Relaxed structures: Pmc21 AlInN2(100) [wurtzite (11-20)] on Fm-3m PbF2(110)

3 cells of AlInN2(100) on 4 of PbF2(110), with [010] along [001]; the film is strained by +3.5% and +2.3% in the plane and −1.6% along its normal. The learned potential PET-MAD placed the film on the substrate, for up to three pairs of terminations. DFT then relaxed up to 6 Å on each side of the interface, with the rest of the substrate held and the rest of the film rigid, and the same atoms of each slab alone.

The interface (36 Al, 72 F, 36 In, 72 N and 36 Pb atoms), relaxed in r2SCAN+rVV10:
252
Lattice="0 5.8937 0 -16.67 0 0 0 0 50.4" pbc="T T F"
Pb -12.52 5.891 7.031
Pb -8.353 5.891 7.031
Pb -4.185 5.891 7.031
Pb -0.018 5.891 7.031
F -14.585 1.389 7.094
F -10.417 1.389 7.094
F -6.25 1.389 7.094
F -2.082 1.389 7.094
F -14.586 4.497 7.073
F -10.419 4.497 7.073
F -6.251 4.497 7.073
F -2.084 4.497 7.073
F -12.503 1.4 8.935
F -8.336 1.4 8.935
F -4.168 1.4 8.935
F -0.001 1.4 8.935
Pb -14.59 2.947 8.911
Pb -10.422 2.947 8.911
Pb -6.255 2.947 8.911
Pb -2.087 2.947 8.911
F -12.506 4.49 8.93
F -8.339 4.49 8.93
F -4.171 4.49 8.93
F -0.004 4.49 8.93
F -14.587 1.457 11.148
F -10.419 1.457 11.148
F -6.252 1.457 11.148
F -2.084 1.457 11.148
F -14.583 4.429 11.141
F -10.416 4.429 11.141
F -6.248 4.429 11.141
F -2.081 4.429 11.141
Pb -12.507 5.891 11.156
Pb -8.34 5.891 11.156
Pb -4.172 5.891 11.156
Pb -0.005 5.891 11.156
F -12.502 1.473 13.213
F -8.335 1.473 13.213
F -4.168 1.473 13.213
F 0 1.473 13.213
Pb -14.586 2.947 13.213
Pb -10.419 2.947 13.213
Pb -6.251 2.947 13.213
Pb -2.084 2.947 13.213
F -12.502 4.42 13.213
F -8.335 4.42 13.213
F -4.168 4.42 13.213
F 0 4.42 13.213
Pb -12.502 0 15.297
Pb -8.335 0 15.297
Pb -4.168 0 15.297
Pb 0 0 15.297
F -14.586 1.473 15.297
F -10.419 1.473 15.297
F -6.251 1.473 15.297
F -2.084 1.473 15.297
F -14.586 4.42 15.297
F -10.419 4.42 15.297
F -6.251 4.42 15.297
F -2.084 4.42 15.297
F -12.502 1.473 17.381
F -8.335 1.473 17.381
F -4.168 1.473 17.381
F 0 1.473 17.381
Pb -14.586 2.947 17.381
Pb -10.419 2.947 17.381
Pb -6.251 2.947 17.381
Pb -2.084 2.947 17.381
F -12.502 4.42 17.381
F -8.335 4.42 17.381
F -4.168 4.42 17.381
F 0 4.42 17.381
F -14.579 4.739 19.038
F -6.21 1.239 19.143
Pb -4.204 0.069 19.48
Pb -8.294 0.176 19.502
F -2.088 1.522 19.486
F -10.495 1.569 19.536
F -2.076 4.309 19.55
F -10.412 4.408 19.514
Pb -16.636 5.777 19.479
Pb -12.567 5.824 19.468
F -14.571 1.556 19.735
F -6.254 4.398 19.728
F -8.185 2.343 20.669
F -16.406 3.789 20.927
F -12.698 3.929 21.036
F -4.245 1.77 21.218
Pb -2.053 2.846 21.389
Pb -10.387 3.041 21.368
F -4.014 4.445 21.623
F -0.176 1.137 21.667
F -12.324 1.372 21.709
F -8.527 4.897 21.808
Pb -14.582 2.359 21.878
Pb -6.338 3.587 21.852
F -14.489 5.797 22.575
F -6.114 5.832 22.622
Pb -3.781 0.187 23.394
Pb -16.592 5.106 23.406
Pb -12.171 5.5 23.359
Pb -8.075 1.054 23.52
F -16.184 1.622 24.335
F -2.291 3.868 24.328
F -10.528 1.578 24.36
F -5.306 1.798 24.41
F -7.835 3.637 24.382
F -13.551 3.74 24.353
N -12.898 0.405 25.499
N -1.853 0.487 25.548
N -10.217 4.94 25.538
N -4.574 5.101 25.504
N -7.487 0.431 25.571
N -15.794 5.041 25.577
Al -8.406 4.661 25.705
Al -13.954 4.768 25.744
Al -11.054 0.662 25.802
Al -5.634 0.705 25.777
Al -0.045 0.79 25.797
Al -2.743 4.774 25.781
In -13.872 1.685 27.035
In -5.55 3.795 27.032
In -2.806 1.679 27.073
In -11.142 3.773 27.069
In -0.018 3.79 27.119
In -8.359 1.694 27.155
N -5.038 1.691 27.248
N -13.369 3.79 27.235
N -7.772 3.785 27.242
N -16.093 1.708 27.276
N -10.559 1.675 27.278
N -2.231 3.775 27.263
N -13.079 0.571 28.75
N -7.51 0.558 28.783
N -1.964 0.572 28.771
Al -11.146 0.714 28.832
Al -5.583 0.73 28.825
Al -0.03 0.736 28.828
Al -13.925 4.74 28.817
Al -8.367 4.735 28.813
Al -2.809 4.744 28.822
N -15.854 4.912 28.779
N -10.298 4.888 28.771
N -4.743 4.899 28.751
N -16.143 1.628 30.414
N -10.586 1.628 30.414
N -5.03 1.628 30.414
In -13.915 1.713 30.415
In -8.358 1.713 30.415
In -2.802 1.713 30.415
N -13.364 3.843 30.414
In -11.137 3.757 30.414
N -7.808 3.843 30.414
In -5.581 3.757 30.414
N -2.251 3.843 30.414
In -0.024 3.757 30.414
N -13.077 0.564 32.033
N -7.52 0.564 32.033
N -1.964 0.564 32.033
Al -11.149 0.723 32.033
Al -5.592 0.723 32.033
Al -0.035 0.723 32.033
Al -13.925 4.748 32.033
Al -8.369 4.748 32.033
Al -2.812 4.748 32.033
N -15.854 4.906 32.033
N -10.297 4.906 32.033
N -4.741 4.906 32.033
N -16.143 1.628 33.651
N -10.586 1.628 33.651
N -5.03 1.628 33.651
In -13.915 1.713 33.651
In -8.358 1.713 33.651
In -2.802 1.713 33.651
N -13.364 3.843 33.651
In -11.137 3.757 33.651
N -7.808 3.843 33.651
In -5.581 3.757 33.651
N -2.251 3.843 33.651
In -0.024 3.757 33.651
N -13.077 0.564 35.269
N -7.52 0.564 35.269
N -1.964 0.564 35.269
Al -11.149 0.723 35.269
Al -5.592 0.723 35.269
Al -0.035 0.723 35.269
Al -13.925 4.748 35.269
Al -8.369 4.748 35.269
Al -2.812 4.748 35.269
N -15.854 4.906 35.27
N -10.297 4.906 35.27
N -4.741 4.906 35.27
N -16.143 1.628 36.888
N -10.586 1.628 36.888
N -5.03 1.628 36.888
In -13.915 1.713 36.888
In -8.358 1.713 36.888
In -2.802 1.713 36.888
N -13.364 3.843 36.887
In -11.137 3.757 36.888
N -7.808 3.843 36.887
In -5.581 3.757 36.888
N -2.251 3.843 36.887
In -0.024 3.757 36.888
N -13.077 0.564 38.506
N -7.52 0.564 38.506
N -1.964 0.564 38.506
Al -11.149 0.723 38.506
Al -5.592 0.723 38.506
Al -0.035 0.723 38.506
Al -13.925 4.748 38.506
Al -8.369 4.748 38.506
Al -2.812 4.748 38.506
N -15.854 4.906 38.507
N -10.297 4.906 38.507
N -4.741 4.906 38.507
N -16.147 1.627 40.109
N -10.591 1.627 40.109
N -5.034 1.627 40.109
In -13.916 1.712 40.113
In -8.36 1.712 40.113
In -2.803 1.712 40.113
N -13.369 3.842 40.108
In -11.138 3.755 40.11
N -7.812 3.842 40.108
In -5.581 3.755 40.11
N -2.256 3.842 40.108
In -0.025 3.755 40.11
N -13.052 0.561 41.783
N -7.495 0.561 41.783
N -1.939 0.561 41.783
Al -11.123 0.723 41.762
Al -5.566 0.723 41.762
Al -0.01 0.723 41.762
Al -13.9 4.742 41.761
Al -8.344 4.742 41.761
Al -2.787 4.742 41.761
N -15.829 4.905 41.782
N -10.273 4.905 41.782
N -4.716 4.905 41.782
In -14.007 1.84 43.214
In -8.451 1.84 43.214
In -2.894 1.84 43.214
In -11.231 3.621 43.208
In -5.674 3.621 43.208
In -0.118 3.621 43.208
N -16.063 1.671 43.253
N -10.506 1.671 43.253
N -4.949 1.671 43.253
N -13.286 3.791 43.253
N -7.73 3.791 43.253
N -2.173 3.791 43.253

The strained slab of Pmc21 AlInN2(100) [wurtzite (11-20)] alone (36 Al, 36 In and 72 N atoms), relaxed in r2SCAN+rVV10:
144
Lattice="0 5.8937 0 -16.67 0 0 0 0 30.72" pbc="T T F"
N -12.974 0.555 6.518
N -7.417 0.555 6.518
N -1.861 0.555 6.518
N -15.752 4.947 6.518
N -10.196 4.947 6.518
N -4.639 4.947 6.518
Al -11.205 0.515 6.802
Al -5.648 0.515 6.802
Al -0.091 0.515 6.802
Al -13.983 4.987 6.802
Al -8.427 4.987 6.802
Al -2.87 4.987 6.802
In -13.884 1.76 8.026
In -8.327 1.76 8.026
In -2.771 1.76 8.026
In -16.663 3.741 8.025
In -11.106 3.742 8.025
In -5.549 3.742 8.025
N -16.105 1.655 8.146
N -10.549 1.655 8.146
N -4.992 1.655 8.146
N -13.328 3.847 8.146
N -7.771 3.847 8.146
N -2.214 3.847 8.146
N -13.066 0.599 9.721
N -7.509 0.599 9.721
N -1.952 0.599 9.721
N -15.844 4.903 9.72
N -10.287 4.903 9.721
N -4.731 4.903 9.721
Al -11.134 0.729 9.765
Al -5.577 0.729 9.765
Al -0.021 0.729 9.765
Al -13.913 4.773 9.764
Al -8.356 4.773 9.765
Al -2.799 4.773 9.764
N -16.137 1.643 11.351
N -10.58 1.643 11.351
N -5.024 1.643 11.351
In -13.909 1.729 11.351
In -8.352 1.729 11.351
In -2.795 1.729 11.351
In -11.131 3.772 11.351
In -5.574 3.772 11.351
In -0.018 3.772 11.351
N -13.358 3.858 11.351
N -7.801 3.858 11.351
N -2.245 3.858 11.351
N -13.071 0.58 12.97
N -7.514 0.58 12.97
N -1.957 0.58 12.97
Al -11.142 0.739 12.97
Al -5.586 0.739 12.97
Al -0.029 0.739 12.97
Al -13.919 4.763 12.97
Al -8.363 4.763 12.97
Al -2.806 4.763 12.97
N -15.848 4.922 12.97
N -10.291 4.922 12.97
N -4.734 4.922 12.97
N -16.137 1.643 14.588
N -10.58 1.643 14.588
N -5.024 1.643 14.588
In -13.909 1.729 14.588
In -8.352 1.729 14.588
In -2.795 1.729 14.588
In -11.131 3.772 14.588
In -5.574 3.772 14.588
In -0.018 3.772 14.588
N -13.358 3.858 14.587
N -7.801 3.858 14.587
N -2.245 3.858 14.587
N -13.071 0.58 16.206
N -7.514 0.58 16.206
N -1.957 0.58 16.206
Al -11.142 0.739 16.206
Al -5.586 0.739 16.206
Al -0.029 0.739 16.206
Al -13.919 4.763 16.206
Al -8.363 4.763 16.206
Al -2.806 4.763 16.206
N -15.848 4.922 16.207
N -10.291 4.922 16.207
N -4.734 4.922 16.207
N -16.137 1.643 17.825
N -10.58 1.643 17.825
N -5.024 1.643 17.825
In -13.909 1.729 17.825
In -8.352 1.729 17.825
In -2.795 1.729 17.825
In -11.131 3.772 17.825
In -5.574 3.772 17.825
In -0.018 3.772 17.825
N -13.358 3.858 17.824
N -7.801 3.858 17.824
N -2.245 3.858 17.824
N -13.071 0.58 19.443
N -7.514 0.58 19.443
N -1.957 0.58 19.443
Al -11.142 0.739 19.443
Al -5.586 0.739 19.443
Al -0.029 0.739 19.443
Al -13.919 4.763 19.443
Al -8.363 4.763 19.443
Al -2.806 4.763 19.443
N -15.848 4.922 19.443
N -10.291 4.922 19.443
N -4.734 4.922 19.443
N -16.141 1.642 21.046
N -10.584 1.642 21.046
N -5.028 1.642 21.046
In -13.91 1.728 21.05
In -8.353 1.728 21.05
In -2.797 1.728 21.05
In -11.132 3.771 21.047
In -5.575 3.771 21.047
In -0.018 3.771 21.047
N -13.363 3.858 21.045
N -7.806 3.858 21.045
N -2.249 3.858 21.045
N -13.046 0.577 22.72
N -7.489 0.577 22.72
N -1.933 0.577 22.72
Al -11.117 0.739 22.699
Al -5.56 0.739 22.699
Al -0.003 0.739 22.699
Al -13.894 4.758 22.698
Al -8.337 4.758 22.698
Al -2.781 4.758 22.698
N -15.823 4.921 22.719
N -10.266 4.921 22.719
N -4.71 4.921 22.719
In -11.225 3.637 24.145
In -5.668 3.637 24.145
In -0.111 3.637 24.145
N -16.056 1.687 24.19
N -10.5 1.687 24.19
N -4.943 1.687 24.19
In -14.001 1.856 24.151
In -8.444 1.856 24.151
In -2.888 1.856 24.151
N -13.28 3.807 24.19
N -7.723 3.807 24.19
N -2.167 3.807 24.19

The interface (36 Al, 72 F, 36 In, 72 N and 36 Pb atoms), relaxed in r2SCAN+rVV10:
252
Lattice="0 5.8937 0 -16.67 0 0 0 0 50.4" pbc="T T F"
Pb -12.52 5.891 7.022
Pb -8.353 5.891 7.022
Pb -4.185 5.891 7.022
Pb -0.018 5.891 7.022
F -14.585 1.389 7.086
F -10.417 1.389 7.086
F -6.25 1.389 7.086
F -2.082 1.389 7.086
F -14.586 4.497 7.064
F -10.419 4.497 7.064
F -6.251 4.497 7.064
F -2.084 4.497 7.064
F -12.503 1.4 8.926
F -8.336 1.4 8.926
F -4.168 1.4 8.926
F -0.001 1.4 8.926
Pb -14.59 2.947 8.902
Pb -10.422 2.947 8.902
Pb -6.255 2.947 8.902
Pb -2.087 2.947 8.902
F -12.506 4.49 8.921
F -8.339 4.49 8.921
F -4.171 4.49 8.921
F -0.004 4.49 8.921
F -14.587 1.457 11.14
F -10.419 1.457 11.14
F -6.252 1.457 11.14
F -2.084 1.457 11.14
F -14.583 4.429 11.132
F -10.416 4.429 11.132
F -6.248 4.429 11.132
F -2.081 4.429 11.132
Pb -12.507 5.891 11.147
Pb -8.34 5.891 11.147
Pb -4.172 5.891 11.147
Pb -0.005 5.891 11.147
F -12.502 1.473 13.204
F -8.335 1.473 13.204
F -4.168 1.473 13.204
F 0 1.473 13.204
Pb -14.586 2.947 13.204
Pb -10.419 2.947 13.204
Pb -6.251 2.947 13.204
Pb -2.084 2.947 13.204
F -12.502 4.42 13.204
F -8.335 4.42 13.204
F -4.168 4.42 13.204
F 0 4.42 13.204
Pb -12.502 0 15.288
Pb -8.335 0 15.288
Pb -4.168 0 15.288
Pb 0 0 15.288
F -14.586 1.473 15.288
F -10.419 1.473 15.288
F -6.251 1.473 15.288
F -2.084 1.473 15.288
F -14.586 4.42 15.288
F -10.419 4.42 15.288
F -6.251 4.42 15.288
F -2.084 4.42 15.288
F -12.502 1.473 17.372
F -8.335 1.473 17.372
F -4.168 1.473 17.372
F 0 1.473 17.372
Pb -14.586 2.947 17.372
Pb -10.419 2.947 17.372
Pb -6.251 2.947 17.372
Pb -2.084 2.947 17.372
F -12.502 4.42 17.372
F -8.335 4.42 17.372
F -4.168 4.42 17.372
F 0 4.42 17.372
Pb -0.023 0.012 19.43
F -14.49 1.355 19.407
F -2.183 1.499 19.415
F -10.519 4.391 19.419
F -6.153 4.535 19.409
Pb -8.358 5.881 19.43
Pb -4.15 0.025 19.484
F -10.437 1.494 19.474
F -2.105 4.402 19.472
Pb -12.485 5.869 19.486
F -6.228 1.628 19.588
F -14.56 4.264 19.587
F -16.657 2.21 20.449
F -8.319 3.692 20.461
F -4.225 1.704 21.541
Pb -14.638 2.832 21.495
Pb -1.933 2.883 21.454
Pb -10.263 3.008 21.459
Pb -6.3 3.058 21.496
F -12.56 4.184 21.54
F -12.603 1.209 21.68
F -8.096 1.333 21.675
F -16.432 4.557 21.676
F -4.268 4.685 21.677
F -1.885 0.558 22.161
F -10.221 5.332 22.166
Pb -3.788 0.319 23.43
Pb -12.126 5.572 23.43
F -0.019 2.341 23.461
F -8.348 3.558 23.464
F -6.076 1.41 23.66
F -14.411 4.476 23.663
Pb -8.367 0.546 23.825
Pb -0.031 5.342 23.827
F -10.569 1.564 23.882
F -2.235 4.322 23.882
N -2.615 1.766 25.628
In -0.525 2.071 25.556
In -8.859 3.815 25.558
N -10.95 4.12 25.629
N -13.657 1.817 25.657
In -11.585 2.113 25.726
In -6.032 2.114 25.717
In -14.366 3.772 25.718
In -3.251 3.774 25.726
N -5.323 4.069 25.658
N -8.134 1.855 25.78
N -16.468 4.03 25.779
N -16.247 0.81 27.102
N -7.912 5.076 27.102
N -10.674 0.805 27.186
N -5.12 0.79 27.155
Al -14.299 0.918 27.163
Al -3.186 0.897 27.193
Al -11.521 4.989 27.193
Al -5.964 4.968 27.164
N -13.455 5.096 27.155
N -2.338 5.082 27.185
Al -8.753 0.908 27.253
Al -0.418 4.978 27.253
N -13.778 1.828 28.831
N -2.649 1.83 28.829
In -11.552 1.929 28.834
In -5.975 1.922 28.822
In -0.415 1.93 28.792
In -14.31 3.965 28.823
In -8.749 3.957 28.792
In -3.216 3.957 28.834
N -10.983 4.056 28.829
N -5.442 4.058 28.832
N -8.197 1.828 28.858
N -16.532 4.059 28.858
N -16.254 0.772 30.437
N -10.697 0.772 30.437
N -5.14 0.772 30.437
Al -14.325 0.931 30.437
Al -8.768 0.931 30.437
Al -3.212 0.931 30.437
Al -11.545 4.956 30.437
Al -5.989 4.956 30.437
Al -0.432 4.956 30.437
N -13.474 5.114 30.437
N -7.917 5.114 30.437
N -2.361 5.114 30.437
N -13.763 1.836 32.056
N -8.206 1.836 32.056
N -2.65 1.836 32.056
In -11.535 1.921 32.056
In -5.978 1.921 32.056
In -0.421 1.921 32.056
In -14.314 3.965 32.055
In -8.757 3.965 32.055
In -3.2 3.965 32.055
N -16.541 4.051 32.055
N -10.984 4.051 32.055
N -5.428 4.051 32.055
N -16.254 0.772 33.674
N -10.697 0.772 33.674
N -5.14 0.772 33.674
Al -14.325 0.931 33.674
Al -8.768 0.931 33.674
Al -3.212 0.931 33.674
Al -11.545 4.956 33.674
Al -5.989 4.956 33.674
Al -0.432 4.956 33.674
N -13.474 5.114 33.674
N -7.917 5.114 33.674
N -2.361 5.114 33.674
N -13.763 1.836 35.292
N -8.206 1.836 35.292
N -2.65 1.836 35.292
In -11.535 1.921 35.293
In -5.978 1.921 35.293
In -0.421 1.921 35.293
In -14.314 3.965 35.292
In -8.757 3.965 35.292
In -3.2 3.965 35.292
N -16.541 4.051 35.292
N -10.984 4.051 35.292
N -5.428 4.051 35.292
N -16.254 0.772 36.911
N -10.697 0.772 36.911
N -5.14 0.772 36.911
Al -14.325 0.931 36.911
Al -8.768 0.931 36.911
Al -3.212 0.931 36.911
Al -11.545 4.956 36.911
Al -5.989 4.956 36.911
Al -0.432 4.956 36.911
N -13.474 5.114 36.911
N -7.917 5.114 36.911
N -2.361 5.114 36.911
N -13.763 1.836 38.529
N -8.206 1.836 38.529
N -2.65 1.836 38.529
In -11.535 1.921 38.53
In -5.978 1.921 38.53
In -0.421 1.921 38.53
In -14.314 3.965 38.529
In -8.757 3.965 38.529
In -3.2 3.965 38.529
N -16.541 4.051 38.529
N -10.984 4.051 38.529
N -5.428 4.051 38.529
Al -14.317 0.921 40.112
Al -8.76 0.921 40.112
Al -3.203 0.921 40.112
Al -11.538 4.963 40.112
Al -5.982 4.963 40.112
Al -0.425 4.963 40.112
N -16.251 0.792 40.159
N -10.694 0.792 40.159
N -5.138 0.792 40.159
N -13.472 5.091 40.159
N -7.915 5.091 40.159
N -2.359 5.091 40.159
N -13.723 1.853 41.73
N -8.166 1.853 41.73
N -2.61 1.853 41.73
N -16.503 4.032 41.73
N -10.946 4.032 41.73
N -5.39 4.032 41.73
In -11.501 1.952 41.854
In -5.944 1.952 41.854
In -0.388 1.952 41.854
In -14.281 3.933 41.855
In -8.725 3.933 41.855
In -3.168 3.933 41.855
Al -14.374 0.709 43.066
Al -8.817 0.709 43.066
Al -3.26 0.709 43.066
Al -11.595 5.178 43.067
Al -6.039 5.178 43.067
Al -0.482 5.178 43.067
N -16.141 0.743 43.351
N -10.584 0.743 43.351
N -5.027 0.743 43.351
N -13.363 5.142 43.35
N -7.806 5.142 43.35
N -2.249 5.142 43.35

The strained slab of Pmc21 AlInN2(100) [wurtzite (11-20)] alone (36 Al, 36 In and 72 N atoms), relaxed in r2SCAN+rVV10:
144
Lattice="0 5.8937 0 -16.67 0 0 0 0 30.72" pbc="T T F"
N -13.705 1.896 6.531
N -8.148 1.897 6.531
N -2.592 1.896 6.531
N -16.483 3.989 6.532
N -10.927 3.989 6.532
N -5.37 3.989 6.532
In -11.641 2.031 6.552
In -6.084 2.031 6.552
In -0.528 2.031 6.552
In -14.419 3.855 6.553
In -8.862 3.855 6.553
In -3.306 3.855 6.553
N -16.237 0.765 7.997
N -10.68 0.765 7.997
N -5.123 0.765 7.997
Al -14.311 0.941 8.021
Al -8.754 0.941 8.021
Al -3.198 0.941 8.021
Al -11.532 4.946 8.021
Al -5.976 4.946 8.021
Al -0.419 4.946 8.021
N -13.458 5.122 7.997
N -7.902 5.122 7.997
N -2.345 5.122 7.997
N -13.78 1.836 9.682
N -8.224 1.836 9.682
N -2.667 1.836 9.682
In -11.551 1.921 9.66
In -5.994 1.92 9.66
In -0.438 1.921 9.66
In -14.329 3.967 9.66
In -8.772 3.967 9.66
In -3.216 3.967 9.66
N -16.558 4.051 9.682
N -11.002 4.051 9.682
N -5.445 4.051 9.682
N -16.266 0.773 11.277
N -10.71 0.773 11.277
N -5.153 0.773 11.277
Al -14.338 0.932 11.277
Al -8.781 0.932 11.277
Al -3.225 0.932 11.277
Al -11.558 4.957 11.277
Al -6.002 4.957 11.277
Al -0.445 4.957 11.277
N -13.487 5.115 11.278
N -7.93 5.115 11.278
N -2.373 5.115 11.278
N -13.776 1.837 12.896
N -8.219 1.837 12.896
N -2.663 1.837 12.896
In -11.548 1.922 12.896
In -5.991 1.922 12.896
In -0.434 1.922 12.896
In -14.327 3.966 12.896
In -8.77 3.966 12.896
In -3.213 3.966 12.896
N -16.554 4.052 12.895
N -10.997 4.052 12.895
N -5.44 4.052 12.895
N -16.266 0.773 14.514
N -10.71 0.773 14.514
N -5.153 0.773 14.514
Al -14.338 0.932 14.514
Al -8.781 0.932 14.514
Al -3.225 0.932 14.514
Al -11.558 4.957 14.514
Al -6.002 4.957 14.514
Al -0.445 4.957 14.514
N -13.487 5.115 14.515
N -7.93 5.115 14.515
N -2.373 5.115 14.515
N -13.776 1.837 16.133
N -8.219 1.837 16.133
N -2.663 1.837 16.133
In -11.548 1.922 16.133
In -5.991 1.922 16.133
In -0.434 1.922 16.133
In -14.327 3.966 16.133
In -8.77 3.966 16.133
In -3.213 3.966 16.133
N -16.554 4.052 16.132
N -10.997 4.052 16.132
N -5.44 4.052 16.132
N -16.266 0.773 17.751
N -10.71 0.773 17.751
N -5.153 0.773 17.751
Al -14.338 0.932 17.751
Al -8.781 0.932 17.751
Al -3.225 0.932 17.751
Al -11.558 4.957 17.751
Al -6.002 4.957 17.751
Al -0.445 4.957 17.751
N -13.487 5.115 17.751
N -7.93 5.115 17.751
N -2.373 5.115 17.751
N -13.776 1.837 19.37
N -8.219 1.837 19.37
N -2.663 1.837 19.37
In -11.548 1.922 19.37
In -5.991 1.922 19.37
In -0.434 1.922 19.37
In -14.327 3.966 19.369
In -8.77 3.966 19.369
In -3.213 3.966 19.369
N -16.554 4.052 19.369
N -10.997 4.052 19.369
N -5.44 4.052 19.369
N -16.264 0.793 20.999
N -10.707 0.793 20.999
N -5.151 0.793 20.999
Al -14.329 0.922 20.953
Al -8.773 0.922 20.953
Al -3.216 0.922 20.953
Al -11.551 4.964 20.952
Al -5.995 4.964 20.952
Al -0.438 4.964 20.952
N -13.485 5.092 20.999
N -7.928 5.092 20.999
N -2.372 5.092 20.999
N -13.736 1.854 22.571
N -8.179 1.854 22.571
N -2.623 1.854 22.571
N -16.516 4.033 22.571
N -10.959 4.033 22.571
N -5.403 4.033 22.571
In -11.514 1.953 22.694
In -5.957 1.953 22.694
In -0.401 1.953 22.694
In -14.294 3.934 22.695
In -8.738 3.934 22.695
In -3.181 3.934 22.695
Al -14.386 0.709 23.907
Al -8.83 0.709 23.907
Al -3.273 0.709 23.907
Al -11.608 5.178 23.908
Al -6.051 5.178 23.908
Al -0.495 5.178 23.908
N -16.154 0.744 24.191
N -10.597 0.744 24.191
N -5.04 0.744 24.191
N -13.376 5.143 24.191
N -7.819 5.143 24.191
N -2.262 5.143 24.191
